Relaxed structures from a DFT study of Mn substituting for Ni at the (101) twin boundary in MnP-type NiSi

They can include metastable forms and reference structures, such as a clean host or a free molecule. Learned potentials proposed many of the starting structures, and made any amorphous part.

A periodic cell (MnNi111Si112, net moment 2.1 μB), relaxed in r2SCAN with the first 40 atoms held:
224
Lattice="6.6893 7.5588 0 -6.6893 7.5588 0 0 0 26.6576" pbc="T T T"
Si -4.18 5.128 0.208
Si 2.509 5.129 0.208
Si -0.836 4.463 0.3
Ni -2.244 6.385 0.345
Ni 0.572 6.385 0.345
Ni 4.445 6.385 0.345
Si -0.836 12.023 0.3
Ni 0.572 13.943 0.345
Ni -2.636 4.137 1.7
Ni 0.964 4.137 1.699
Ni -2.636 11.696 1.7
Ni 0.964 11.696 1.699
Si 0.841 1.821 1.822
Ni -4.182 7.773 1.778
Ni 2.507 7.773 1.778
Si -2.514 9.378 1.822
Si 0.841 9.38 1.822
Si 4.175 9.378 1.822
Ni -0.835 7.816 1.908
Ni 5.854 7.816 1.908
Ni -0.835 4.036 24.75
Ni -0.835 11.595 24.75
Si -2.514 5.599 24.836
Si 0.841 5.6 24.835
Si 4.175 5.599 24.836
Si 0.841 13.159 24.835
Ni 2.507 3.994 24.88
Ni 2.507 11.553 24.88
Ni -5.725 7.917 24.958
Ni -2.636 7.916 24.958
Ni 0.964 7.916 24.958
Ni 4.053 7.916 24.958
Ni -2.244 2.605 26.313
Ni 0.572 2.605 26.313
Ni -2.244 10.165 26.313
Ni 0.572 10.164 26.313
Si -0.836 8.243 26.357
Si 5.853 8.243 26.357
Si -4.18 8.908 26.449
Si 2.509 8.908 26.449
Si -2.505 6.304 2.585
Si 0.832 6.301 2.584
Si 4.183 6.303 2.584
Si 0.833 13.861 2.584
Si -0.834 4.367 3.194
Si -0.836 11.926 3.19
Si 2.508 4.402 3.315
Si 2.508 11.962 3.315
Si -4.18 8.86 3.829
Si 2.508 8.861 3.827
Si -0.836 1.3 3.885
Si -0.833 8.859 3.886
Ni -2.504 2.866 4.024
Ni 0.831 2.864 4.026
Ni -2.503 10.422 4.027
Ni 0.831 10.424 4.024
Ni -4.182 6.608 4.132
Ni -0.833 6.572 4.14
Ni 2.506 6.608 4.132
Ni -0.835 14.131 4.137
Ni -0.831 4.368 5.501
Ni 2.509 4.363 5.542
Ni -5.844 8.214 5.459
Ni -2.51 8.21 5.456
Ni 0.85 8.215 5.462
Ni 4.172 8.212 5.452
Ni -0.828 11.922 5.496
Ni 2.51 11.926 5.543
Si -2.505 5.946 5.68
Si 4.184 5.943 5.67
Si 0.84 5.956 5.697
Si 0.839 13.514 5.692
Si -2.505 2.856 6.291
Si 0.836 2.859 6.298
Si -2.503 10.411 6.293
Si 0.838 10.418 6.298
Si -4.182 8.489 7.034
Si -0.826 8.484 7.032
Si 2.509 8.497 7.041
Si 5.854 8.492 7.022
Si -0.831 5.396 7.635
Si 2.51 5.396 7.647
Si -0.834 12.945 7.624
Si -4.182 5.405 7.651
Ni -5.862 6.984 7.823
Ni -2.503 6.985 7.787
Ni 0.842 6.98 7.834
Ni 4.189 6.979 7.766
Ni -0.842 3.137 7.861
Ni 2.517 3.129 7.866
Ni -0.838 10.686 7.861
Ni 2.519 10.697 7.877
Ni -2.502 4.755 9.194
Ni 0.84 4.772 9.182
Ni -2.499 12.276 9.175
Ni 0.831 12.343 9.185
Ni -4.194 8.485 9.303
Ni -0.814 8.479 9.308
Ni 2.521 8.514 9.315
Ni 5.855 8.489 9.295
Si 0.833 2.492 9.442
Si 0.833 10.06 9.441
Si -2.503 10.033 9.498
Si 4.196 10.068 9.503
Si 4.183 6.924 9.981
Si -2.505 6.957 10.017
Si -5.872 6.99 10.141
Si 0.874 6.982 10.158
Si -4.189 5.056 10.74
Si -0.82 5.062 10.741
Si 2.515 5.069 10.739
Si -0.84 12.608 10.743
Ni 0.843 3.537 11.418
Ni 0.818 11.112 11.417
Si -0.848 1.974 11.504
Ni -2.5 3.606 11.548
Si -4.179 9.53 11.509
Si -0.838 9.525 11.509
Si 2.503 9.602 11.502
Ni -2.509 11.128 11.548
Ni -4.062 7.216 11.624
Ni -0.962 7.214 11.634
Ni 5.693 7.206 11.631
Mn 2.704 7.234 11.7
Ni 2.259 4.936 12.995
Ni -0.592 4.959 12.985
Si -5.866 6.901 13.012
Si 0.835 6.867 13.046
Ni -0.537 12.512 12.995
Ni 2.235 12.531 12.985
Si -2.516 6.232 13.118
Si 4.224 6.121 13.166
Si -2.519 9.991 13.536
Si 4.174 10.021 13.527
Si 0.834 3.105 13.626
Si 0.828 10.671 13.634
Ni -0.578 1.195 13.671
Ni -4.449 8.734 13.675
Ni -0.585 8.74 13.68
Ni 2.228 8.792 13.685
Ni -0.966 3.429 15.029
Ni 2.63 3.42 15.032
Ni -0.971 10.985 15.033
Ni 2.627 10.996 15.041
Si -0.846 5.747 15.148
Ni 4.164 7.346 15.106
Ni -2.512 7.351 15.114
Si 2.496 5.736 15.157
Si -4.18 5.751 15.154
Ni -5.862 7.308 15.232
Ni 0.832 7.313 15.246
Si -0.842 13.304 15.161
Si -0.841 1.262 15.911
Si -4.19 8.817 15.915
Si -0.838 8.823 15.919
Si 2.502 8.829 15.92
Si 0.83 3.195 16.525
Si 0.826 10.759 16.528
Si -2.508 3.167 16.647
Si -2.515 10.721 16.647
Si -2.511 6.263 17.163
Si 0.832 6.266 17.222
Si 4.172 6.267 17.161
Si 0.832 13.826 17.214
Ni -0.831 4.701 17.359
Ni 2.498 4.699 17.362
Ni -0.84 12.263 17.357
Ni 2.497 12.259 17.356
Ni 0.828 0.992 17.469
Ni -2.513 8.516 17.467
Ni 4.178 8.518 17.464
Ni 0.832 8.552 17.473
Ni 0.83 3.2 18.833
Ni -4.181 6.914 18.786
Ni -0.847 6.911 18.792
Ni 2.51 6.915 18.788
Ni 5.843 6.912 18.791
Ni 0.827 10.76 18.835
Ni -2.512 3.203 18.875
Ni -2.513 10.76 18.875
Si -0.841 1.613 19.024
Si -4.188 9.179 19.01
Si -0.841 9.17 19.026
Si 2.503 9.181 19.011
Si -0.836 4.706 19.631
Si 2.502 4.712 19.628
Si -0.837 12.266 19.63
Si 2.502 12.27 19.624
Si -5.86 6.639 20.359
Si -2.511 6.633 20.363
Si 0.83 6.64 20.36
Si 4.181 6.634 20.364
Si 0.834 2.175 20.965
Si -2.509 9.726 20.979
Si 0.832 9.733 20.966
Si 4.18 9.726 20.979
Ni -4.184 8.144 21.115
Ni 2.506 8.144 21.115
Ni -2.517 4.432 21.203
Ni 0.839 4.435 21.199
Ni -0.838 8.144 21.157
Ni 5.853 8.145 21.156
Ni -2.517 11.991 21.203
Ni 0.839 11.994 21.199
Ni -0.838 2.794 22.519
Ni 2.505 2.829 22.525
Ni -0.838 10.352 22.519
Ni 2.504 10.388 22.525
Ni -5.86 6.644 22.631
Ni -2.507 6.643 22.631
Ni 0.828 6.645 22.631
Ni 4.183 6.644 22.631
Si -4.184 5.081 22.829
Si -0.839 5.08 22.774
Si 2.506 5.081 22.83
Si -0.838 12.639 22.773
Si -4.183 8.182 23.343
Si 2.507 8.182 23.343
Si -0.838 8.146 23.465
Si 5.852 8.147 23.464
Si 0.831 2.522 24.073
Si -2.507 10.083 24.074
Si 0.831 10.081 24.073
Si 4.182 10.082 24.073

A periodic cell (MnNi111Si112, net moment 2 μB), relaxed in r2SCAN with the first 40 atoms held:
224
Lattice="6.6893 7.5588 0 -6.6893 7.5588 0 0 0 26.6576" pbc="T T T"
Si -4.18 5.128 0.208
Si 2.509 5.129 0.208
Si -0.836 4.463 0.3
Ni -2.244 6.385 0.345
Ni 0.572 6.385 0.345
Ni 4.445 6.385 0.345
Si -0.836 12.023 0.3
Ni 0.572 13.943 0.345
Ni -2.636 4.137 1.7
Ni 0.964 4.137 1.699
Ni -2.636 11.696 1.7
Ni 0.964 11.696 1.699
Si 0.841 1.821 1.822
Ni -4.182 7.773 1.778
Ni 2.507 7.773 1.778
Si -2.514 9.378 1.822
Si 0.841 9.38 1.822
Si 4.175 9.378 1.822
Ni -0.835 7.816 1.908
Ni 5.854 7.816 1.908
Ni -0.835 4.036 24.75
Ni -0.835 11.595 24.75
Si -2.514 5.599 24.836
Si 0.841 5.6 24.835
Si 4.175 5.599 24.836
Si 0.841 13.159 24.835
Ni 2.507 3.994 24.88
Ni 2.507 11.553 24.88
Ni -5.725 7.917 24.958
Ni -2.636 7.916 24.958
Ni 0.964 7.916 24.958
Ni 4.053 7.916 24.958
Ni -2.244 2.605 26.313
Ni 0.572 2.605 26.313
Ni -2.244 10.165 26.313
Ni 0.572 10.164 26.313
Si -0.836 8.243 26.357
Si 5.853 8.243 26.357
Si -4.18 8.908 26.449
Si 2.509 8.908 26.449
Si -2.508 6.304 2.585
Si 0.831 6.302 2.584
Si 4.183 6.303 2.584
Si 0.831 13.86 2.584
Si -0.837 4.368 3.193
Si -0.837 11.925 3.193
Si 2.507 4.402 3.313
Si 2.506 11.962 3.315
Si -4.186 8.86 3.83
Si 2.507 8.86 3.829
Si -0.837 1.301 3.883
Si -0.839 8.86 3.885
Ni -2.506 2.865 4.024
Ni 0.827 2.866 4.024
Ni -2.507 10.422 4.027
Ni 0.829 10.424 4.026
Ni -4.187 6.609 4.135
Ni -0.838 6.573 4.138
Ni 2.504 6.608 4.132
Ni -0.837 14.131 4.138
Ni -0.836 4.368 5.502
Ni 2.502 4.363 5.538
Ni -5.854 8.215 5.463
Ni -2.518 8.211 5.457
Ni 0.84 8.215 5.459
Ni 4.179 8.212 5.453
Ni -0.834 11.924 5.501
Ni 2.505 11.927 5.542
Si -2.508 5.947 5.68
Si 4.18 5.943 5.671
Si 0.832 5.955 5.693
Si 0.832 13.515 5.697
Si -2.508 2.857 6.292
Si 0.827 2.86 6.298
Si -2.51 10.412 6.293
Si 0.83 10.419 6.298
Si -4.192 8.489 7.037
Si -0.836 8.484 7.029
Si 2.507 8.499 7.027
Si 5.852 8.491 7.037
Si -4.19 5.405 7.649
Si -0.839 5.398 7.637
Si 2.503 5.394 7.639
Si -0.842 12.948 7.634
Ni -5.866 6.981 7.834
Ni -2.515 6.986 7.787
Ni 0.838 6.984 7.824
Ni 4.171 6.98 7.766
Ni -0.85 3.135 7.873
Ni 2.508 3.131 7.866
Ni -0.848 10.686 7.862
Ni 2.512 10.699 7.866
Ni 4.175 4.718 9.175
Ni -2.511 4.755 9.194
Ni 0.839 4.785 9.185
Ni 0.829 12.331 9.182
Ni -4.203 8.48 9.309
Ni -0.822 8.485 9.303
Ni 2.507 8.49 9.295
Ni 5.842 8.514 9.315
Si 0.838 2.502 9.441
Si 0.838 10.052 9.442
Si -2.514 10.033 9.498
Si 4.166 10.068 9.503
Si 4.18 6.925 9.982
Si -2.511 6.958 10.018
Si 0.854 6.99 10.142
Si -5.894 6.983 10.158
Si 2.513 5.049 10.743
Si -4.197 5.062 10.74
Si -0.828 5.058 10.741
Si -0.842 12.631 10.741
Ni 0.851 3.554 11.417
Ni 0.826 11.096 11.418
Si -0.833 2.043 11.502
Ni -2.519 3.607 11.547
Si -4.181 9.527 11.51
Si -0.84 9.53 11.508
Si 2.517 9.534 11.505
Ni -2.508 11.129 11.548
Ni -4.056 7.215 11.633
Ni -0.957 7.216 11.625
Ni 2.668 7.206 11.63
Mn 5.656 7.235 11.701
Ni -0.564 4.972 12.985
Ni 2.209 4.954 12.995
Si -5.852 6.868 13.046
Si 0.849 6.901 13.012
Ni -0.588 12.494 12.997
Ni 2.264 12.519 12.985
Si -2.503 6.232 13.118
Si 4.137 6.123 13.165
Si -2.499 9.992 13.536
Si 4.187 10.021 13.527
Si 0.844 3.112 13.634
Si 0.838 10.665 13.627
Ni -0.557 1.233 13.685
Ni -4.432 8.74 13.68
Ni -0.568 8.734 13.674
Ni 2.249 8.755 13.672
Ni -0.954 3.437 15.04
Ni 2.643 3.426 15.035
Ni -0.958 10.98 15.031
Ni 2.638 10.987 15.03
Si -4.173 5.747 15.148
Ni 4.196 7.346 15.107
Ni -2.506 7.351 15.114
Si -0.841 5.75 15.155
Si 2.512 5.746 15.16
Ni -5.851 7.313 15.246
Ni 0.843 7.309 15.232
Si -0.827 13.295 15.158
Si -0.829 1.27 15.92
Si -4.179 8.821 15.92
Si -0.827 8.818 15.914
Si 2.513 8.819 15.911
Si 0.845 3.199 16.529
Si 0.841 10.754 16.525
Si -2.507 3.167 16.647
Si -2.5 10.721 16.648
Si -2.505 6.263 17.162
Si 0.84 6.267 17.213
Si 4.19 6.266 17.161
Si 0.84 13.825 17.222
Ni -0.824 4.7 17.357
Ni 2.513 4.705 17.357
Ni -0.825 12.258 17.362
Ni 2.504 12.26 17.359
Ni 0.838 0.993 17.473
Ni -2.5 8.515 17.467
Ni 4.186 8.517 17.464
Ni 0.842 8.551 17.469
Ni 0.84 3.201 18.835
Ni -4.171 6.914 18.788
Ni -0.837 6.91 18.79
Ni 2.517 6.915 18.786
Ni 5.85 6.911 18.792
Ni 0.837 10.758 18.834
Ni -2.506 3.203 18.875
Ni -2.505 10.76 18.875
Si -0.833 1.614 19.025
Si -4.178 9.178 19.013
Si -0.832 9.171 19.024
Si 2.51 9.18 19.011
Si -0.83 4.705 19.629
Si 2.509 4.712 19.625
Si -0.83 12.265 19.633
Si 2.508 12.271 19.626
Si -5.854 6.639 20.359
Si -2.502 6.633 20.363
Si 0.836 6.639 20.359
Si 4.185 6.633 20.364
Si 0.839 2.174 20.966
Si -2.505 9.725 20.979
Si 0.838 9.733 20.965
Si 4.185 9.726 20.979
Ni -4.178 8.142 21.116
Ni 2.511 8.143 21.115
Ni -2.511 4.432 21.203
Ni 0.845 4.435 21.199
Ni -0.832 8.145 21.156
Ni 5.857 8.145 21.157
Ni -2.512 11.99 21.203
Ni 0.845 11.994 21.199
Ni -0.834 2.794 22.519
Ni -4.182 10.388 22.525
Ni -0.835 10.352 22.519
Ni 2.508 10.388 22.525
Ni -5.858 6.645 22.631
Ni -2.503 6.643 22.631
Ni 0.831 6.644 22.631
Ni 4.186 6.644 22.631
Si -4.18 5.081 22.829
Si -0.835 5.08 22.774
Si 2.509 5.081 22.829
Si -0.835 12.639 22.774
Si -4.181 8.182 23.343
Si 2.508 8.182 23.343
Si -0.836 8.146 23.464
Si 5.854 8.147 23.464
Si 0.833 2.522 24.073
Si -2.505 10.082 24.074
Si 0.833 10.081 24.073
Si 4.184 10.082 24.073

A periodic cell (MnNi111Si112, net moment 2.8 μB), relaxed in r2SCAN with the first 40 atoms held:
224
Lattice="6.6893 7.5588 0 -6.6893 7.5588 0 0 0 26.6576" pbc="T T T"
Si -4.18 5.128 0.208
Si 2.509 5.129 0.208
Si -0.836 4.463 0.3
Ni -2.244 6.385 0.345
Ni 0.572 6.385 0.345
Ni 4.445 6.385 0.345
Si -0.836 12.023 0.3
Ni 0.572 13.943 0.345
Ni -2.636 4.137 1.7
Ni 0.964 4.137 1.699
Ni -2.636 11.696 1.7
Ni 0.964 11.696 1.699
Si 0.841 1.821 1.822
Ni -4.182 7.773 1.778
Ni 2.507 7.773 1.778
Si -2.514 9.378 1.822
Si 0.841 9.38 1.822
Si 4.175 9.378 1.822
Ni -0.835 7.816 1.908
Ni 5.854 7.816 1.908
Ni -0.835 4.036 24.75
Ni -0.835 11.595 24.75
Si -2.514 5.599 24.836
Si 0.841 5.6 24.835
Si 4.175 5.599 24.836
Si 0.841 13.159 24.835
Ni 2.507 3.994 24.88
Ni 2.507 11.553 24.88
Ni -5.725 7.917 24.958
Ni -2.636 7.916 24.958
Ni 0.964 7.916 24.958
Ni 4.053 7.916 24.958
Ni -2.244 2.605 26.313
Ni 0.572 2.605 26.313
Ni -2.244 10.165 26.313
Ni 0.572 10.164 26.313
Si -0.836 8.243 26.357
Si 5.853 8.243 26.357
Si -4.18 8.908 26.449
Si 2.509 8.908 26.449
Si -2.506 6.302 2.585
Si 0.832 6.301 2.585
Si 4.183 6.303 2.586
Si 0.831 13.86 2.585
Si -0.835 4.365 3.195
Si -0.836 11.925 3.197
Si 2.507 4.402 3.318
Si 2.506 11.959 3.316
Si -4.183 8.859 3.829
Si 2.506 8.861 3.83
Si -0.835 1.301 3.886
Si -0.836 8.859 3.886
Ni -2.505 2.864 4.028
Ni 0.831 2.864 4.032
Ni -2.505 10.422 4.029
Ni 0.828 10.423 4.032
Ni -4.185 6.607 4.134
Ni -0.836 6.571 4.14
Ni 2.506 6.609 4.135
Ni -0.836 14.132 4.141
Ni -0.83 4.363 5.505
Ni 2.511 4.364 5.548
Ni -5.846 8.216 5.466
Ni -2.514 8.208 5.454
Ni 0.841 8.216 5.466
Ni 4.176 8.213 5.457
Ni -0.836 11.924 5.507
Ni 2.503 11.921 5.545
Si -2.507 5.942 5.678
Si 4.183 5.948 5.685
Si 0.84 5.954 5.696
Si 0.832 13.513 5.697
Si -2.507 2.856 6.296
Si 0.841 2.862 6.309
Si -2.507 10.409 6.298
Si 0.824 10.421 6.31
Si -4.179 8.492 7.036
Si -0.839 8.486 7.031
Si 2.507 8.493 7.036
Si 5.854 8.488 7.031
Si -4.183 5.4 7.644
Si -0.838 5.392 7.63
Si -0.844 12.946 7.646
Si 2.513 5.395 7.658
Ni -5.858 6.982 7.825
Ni -2.509 6.977 7.782
Ni 0.834 6.982 7.824
Ni 4.18 6.981 7.792
Ni -0.844 3.132 7.87
Ni 2.526 3.131 7.886
Ni -0.857 10.686 7.882
Ni 2.513 10.694 7.875
Ni -2.507 4.732 9.197
Ni 4.182 4.736 9.238
Ni 0.824 4.772 9.182
Ni 0.846 12.33 9.182
Ni -4.174 8.473 9.302
Ni -0.843 8.473 9.302
Ni 2.504 8.49 9.303
Ni 5.859 8.49 9.303
Si 0.845 2.483 9.442
Si 0.826 10.041 9.442
Si 4.181 10.048 9.514
Si -2.509 10.054 9.588
Si -2.508 6.931 10.009
Si 4.181 6.954 10.018
Si -5.847 6.991 10.133
Si 0.829 6.991 10.133
Si -4.193 5.022 10.745
Si -0.824 5.023 10.745
Si 2.468 5.091 10.731
Si -0.795 12.651 10.732
Ni 0.88 3.525 11.421
Ni 0.79 11.083 11.422
Si -0.828 1.99 11.509
Si -4.162 9.488 11.512
Si -0.856 9.487 11.511
Si 2.498 9.55 11.509
Ni -2.509 3.588 11.569
Ni -4.045 7.189 11.629
Ni -0.973 7.189 11.63
Ni 2.64 7.231 11.63
Ni 5.721 7.232 11.631
Mn -2.508 11.242 11.796
Ni -0.542 4.95 12.981
Ni 2.196 5 13.002
Si -5.857 6.894 13.015
Si 0.84 6.894 13.015
Ni 2.214 12.51 12.981
Ni -0.525 12.559 13.003
Si -2.509 6.112 13.092
Si 4.18 6.187 13.123
Si 4.181 9.984 13.541
Si 0.84 3.111 13.636
Si -2.508 9.661 13.638
Si 0.833 10.671 13.637
Ni -0.566 1.19 13.673
Ni -4.534 8.701 13.677
Ni -0.483 8.701 13.677
Ni 2.238 8.749 13.673
Ni -0.964 3.433 15.028
Ni 2.667 3.412 14.991
Ni -2.509 7.369 15.044
Ni -0.995 10.971 14.989
Ni 2.637 10.992 15.029
Si -4.185 5.753 15.143
Si -0.834 5.752 15.144
Ni 4.18 7.346 15.099
Si 2.527 5.732 15.171
Ni -5.879 7.293 15.245
Ni 0.861 7.293 15.245
Si -0.857 13.291 15.172
Si -0.836 1.268 15.913
Si -4.194 8.808 15.908
Si -0.822 8.809 15.907
Si 2.509 8.826 15.914
Si 0.849 3.2 16.509
Si 0.822 10.759 16.508
Si -2.507 3.167 16.642
Si -2.507 10.708 16.634
Si -2.508 6.269 17.131
Si 0.847 6.26 17.22
Si 4.181 6.267 17.166
Si 0.826 13.819 17.22
Ni -0.83 4.707 17.345
Ni 2.504 12.267 17.345
Ni 2.514 4.692 17.355
Ni -0.84 12.251 17.355
Ni 0.833 0.994 17.467
Ni -2.506 8.509 17.45
Ni 4.182 8.517 17.461
Ni 0.838 8.553 17.467
Ni 0.839 3.201 18.824
Ni -4.175 6.912 18.776
Ni -0.843 6.909 18.78
Ni 2.515 6.916 18.788
Ni 5.845 6.912 18.792
Ni 0.828 10.76 18.824
Ni -2.509 3.206 18.87
Ni -2.509 10.758 18.865
Si -0.835 1.616 19.019
Si -4.18 9.176 19.005
Si -0.839 9.168 19.019
Si 2.505 9.182 19.006
Si -0.833 4.706 19.621
Si 2.508 4.712 19.625
Si -0.835 12.266 19.629
Si 2.505 12.271 19.616
Si -5.855 6.639 20.355
Si -2.506 6.633 20.357
Si 0.831 6.639 20.355
Si 4.183 6.634 20.364
Si 0.837 2.175 20.961
Si -2.507 9.726 20.973
Si 0.834 9.734 20.961
Si 4.182 9.726 20.975
Ni -4.181 8.143 21.111
Ni 2.507 8.146 21.112
Ni -2.514 4.432 21.196
Ni 0.84 4.435 21.193
Ni -0.835 8.144 21.152
Ni 5.856 8.147 21.153
Ni -2.514 11.99 21.201
Ni 0.844 11.994 21.193
Ni -0.836 2.793 22.516
Ni -4.182 10.388 22.522
Ni -0.836 10.353 22.516
Ni 2.506 10.387 22.522
Ni -5.858 6.644 22.628
Ni -2.505 6.642 22.627
Ni 0.829 6.644 22.628
Ni 4.185 6.644 22.631
Si -4.181 5.08 22.827
Si -0.837 5.079 22.772
Si 2.506 5.081 22.828
Si -0.835 12.639 22.772
Si -4.181 8.181 23.34
Si 2.507 8.181 23.341
Si -0.837 8.146 23.461
Si 5.854 8.146 23.462
Si 0.833 2.522 24.072
Si -2.506 10.082 24.072
Si 0.831 10.081 24.072
Si 4.183 10.082 24.072

A periodic cell (MnNi111Si112, net moment 3.6 μB), relaxed in r2SCAN with the first 40 atoms held:
224
Lattice="6.6893 7.5588 0 -6.6893 7.5588 0 0 0 26.6576" pbc="T T T"
Si -4.18 5.128 0.208
Si 2.509 5.129 0.208
Si -0.836 4.463 0.3
Ni -2.244 6.385 0.345
Ni 0.572 6.385 0.345
Ni 4.445 6.385 0.345
Si -0.836 12.023 0.3
Ni 0.572 13.943 0.345
Ni -2.636 4.137 1.7
Ni 0.964 4.137 1.699
Ni -2.636 11.696 1.7
Ni 0.964 11.696 1.699
Si 0.841 1.821 1.822
Ni -4.182 7.773 1.778
Ni 2.507 7.773 1.778
Si -2.514 9.378 1.822
Si 0.841 9.38 1.822
Si 4.175 9.378 1.822
Ni -0.835 7.816 1.908
Ni 5.854 7.816 1.908
Ni -0.835 4.036 24.75
Ni -0.835 11.595 24.75
Si -2.514 5.599 24.836
Si 0.841 5.6 24.835
Si 4.175 5.599 24.836
Si 0.841 13.159 24.835
Ni 2.507 3.994 24.88
Ni 2.507 11.553 24.88
Ni -5.725 7.917 24.958
Ni -2.636 7.916 24.958
Ni 0.964 7.916 24.958
Ni 4.053 7.916 24.958
Ni -2.244 2.605 26.313
Ni 0.572 2.605 26.313
Ni -2.244 10.165 26.313
Ni 0.572 10.164 26.313
Si -0.836 8.243 26.357
Si 5.853 8.243 26.357
Si -4.18 8.908 26.449
Si 2.509 8.908 26.449
Si -2.508 6.305 2.579
Si 0.833 6.303 2.58
Si 4.183 6.304 2.582
Si 0.831 13.861 2.581
Si -0.837 4.37 3.182
Si -0.837 11.928 3.188
Si 2.508 4.406 3.308
Si 2.508 11.965 3.307
Si -4.184 8.865 3.822
Si 2.509 8.864 3.822
Si -0.838 1.304 3.879
Si -0.838 8.866 3.877
Ni -2.504 2.867 4.017
Ni 0.828 2.868 4.017
Ni -2.507 10.427 4.017
Ni 0.831 10.428 4.017
Ni -4.183 6.612 4.125
Ni -0.838 6.576 4.128
Ni 2.507 6.612 4.125
Ni -0.838 14.133 4.135
Ni -5.85 8.216 5.445
Ni -2.516 8.219 5.441
Ni 0.842 8.219 5.441
Ni 4.176 8.216 5.445
Ni -0.836 4.366 5.484
Ni 2.505 4.367 5.529
Ni -0.835 11.931 5.494
Ni 2.511 11.926 5.529
Si -2.504 5.952 5.665
Si 0.831 5.953 5.667
Si 4.179 5.953 5.676
Si 0.838 13.513 5.677
Si -2.504 2.859 6.284
Si 0.827 2.859 6.283
Si -2.51 10.425 6.282
Si 0.834 10.424 6.283
Si -4.182 8.497 7.012
Si -0.838 8.498 7.001
Si 2.507 8.497 7.013
Si 5.852 8.484 7.02
Si -4.174 5.407 7.625
Si -0.839 5.389 7.614
Si 2.495 5.408 7.625
Si -0.839 12.967 7.626
Ni 2.502 3.141 7.849
Ni -5.851 6.989 7.792
Ni -2.503 6.987 7.771
Ni 0.824 6.987 7.774
Ni 4.172 6.989 7.789
Ni -0.839 10.706 7.842
Ni 2.51 10.7 7.85
Ni -0.838 3.13 7.853
Ni -2.505 4.761 9.166
Ni 0.832 4.763 9.167
Ni 4.158 4.779 9.156
Ni 0.855 12.338 9.157
Ni -4.166 8.491 9.27
Ni -0.838 8.499 9.263
Ni 2.49 8.49 9.27
Ni 5.852 8.486 9.289
Si 0.84 2.482 9.449
Si 4.173 10.041 9.45
Si -2.508 10.062 9.442
Si 0.831 10.062 9.44
Si -2.474 6.967 10.02
Si 0.793 6.969 10.028
Si -5.823 6.993 10.069
Si 4.149 6.992 10.063
Si -0.838 12.647 10.646
Si -4.177 5.083 10.732
Si -0.837 5.059 10.73
Si 2.501 5.085 10.732
Ni -2.521 3.581 11.424
Ni 0.844 3.578 11.422
Ni 0.824 11.149 11.414
Ni -2.502 11.152 11.416
Si -0.84 1.992 11.499
Si -4.165 9.561 11.494
Si -0.841 9.55 11.515
Si 2.488 9.561 11.493
Ni -0.85 7.231 11.609
Ni 5.847 7.225 11.581
Ni -4.087 7.259 11.58
Ni 2.423 7.261 11.575
Ni -0.824 4.936 12.976
Ni -4.268 4.974 12.981
Ni 2.562 4.976 12.979
Si -5.78 6.935 13.044
Si 4.101 6.925 13.05
Mn -0.833 12.519 13.026
Si -2.505 6.642 13.14
Si 0.825 6.682 13.13
Si -2.505 2.946 13.536
Si 0.833 2.974 13.545
Si -2.529 10.444 13.536
Si 0.861 10.463 13.543
Ni -0.826 1.172 13.665
Ni -4.211 8.741 13.678
Ni -0.823 8.725 13.686
Ni 2.521 8.734 13.677
Ni -0.845 3.446 15.055
Ni 2.511 3.441 15.058
Si -0.839 5.753 15.147
Ni -0.841 10.982 15.068
Ni 2.52 10.999 15.058
Si -4.185 5.755 15.157
Si 2.511 5.756 15.156
Ni -5.865 7.334 15.227
Ni -2.506 7.349 15.234
Ni 0.83 7.346 15.238
Ni 4.19 7.339 15.228
Si -0.841 13.29 15.344
Si -0.835 1.283 15.925
Si -4.189 8.831 15.93
Si -0.836 8.836 15.94
Si 2.516 8.831 15.931
Si -2.504 3.177 16.608
Si 0.831 3.179 16.599
Si -2.51 10.732 16.615
Si 0.838 10.733 16.609
Si -2.51 6.253 17.208
Si 0.837 6.253 17.209
Si 4.175 6.256 17.227
Si 0.841 13.816 17.227
Ni -0.836 4.695 17.379
Ni 2.506 4.688 17.378
Ni -0.835 12.237 17.423
Ni 2.51 12.248 17.378
Ni 0.834 0.979 17.494
Ni -2.515 8.527 17.491
Ni 0.843 8.529 17.492
Ni 4.184 8.537 17.495
Ni -4.184 6.906 18.805
Ni -0.837 6.902 18.806
Ni 2.509 6.906 18.806
Ni 5.852 6.91 18.832
Ni -2.513 3.196 18.872
Ni 0.838 3.196 18.869
Ni -2.507 10.752 18.875
Ni 0.832 10.752 18.874
Si -0.837 1.612 19.036
Si -4.181 9.174 19.027
Si -0.838 9.161 19.035
Si 2.505 9.174 19.027
Si -0.836 4.698 19.643
Si 2.507 4.704 19.642
Si 2.508 12.263 19.642
Si -0.836 12.257 19.676
Si -5.854 6.629 20.38
Si -2.506 6.632 20.371
Si 0.832 6.632 20.372
Si 4.18 6.629 20.381
Si 0.838 2.166 20.982
Si -2.507 9.722 20.986
Si 0.835 9.722 20.986
Si 4.181 9.723 20.984
Ni -4.18 8.138 21.127
Ni 2.509 8.138 21.127
Ni -2.512 4.428 21.211
Ni 0.839 4.429 21.212
Ni -0.836 8.139 21.169
Ni 5.855 8.144 21.169
Ni -2.521 11.986 21.221
Ni 0.849 11.986 21.222
Ni -0.837 2.79 22.524
Ni -4.183 10.387 22.532
Ni -0.838 10.351 22.527
Ni 2.509 10.387 22.532
Ni -5.856 6.643 22.643
Ni -2.503 6.644 22.638
Ni 0.829 6.644 22.638
Ni 4.183 6.643 22.643
Si -4.177 5.081 22.836
Si -0.837 5.08 22.777
Si 2.503 5.081 22.836
Si -0.837 12.64 22.779
Si -4.181 8.183 23.35
Si 2.508 8.182 23.35
Si -0.837 8.147 23.472
Si 5.853 8.145 23.472
Si 0.832 2.522 24.076
Si -2.507 10.082 24.077
Si 0.832 10.081 24.076
Si 4.183 10.082 24.077
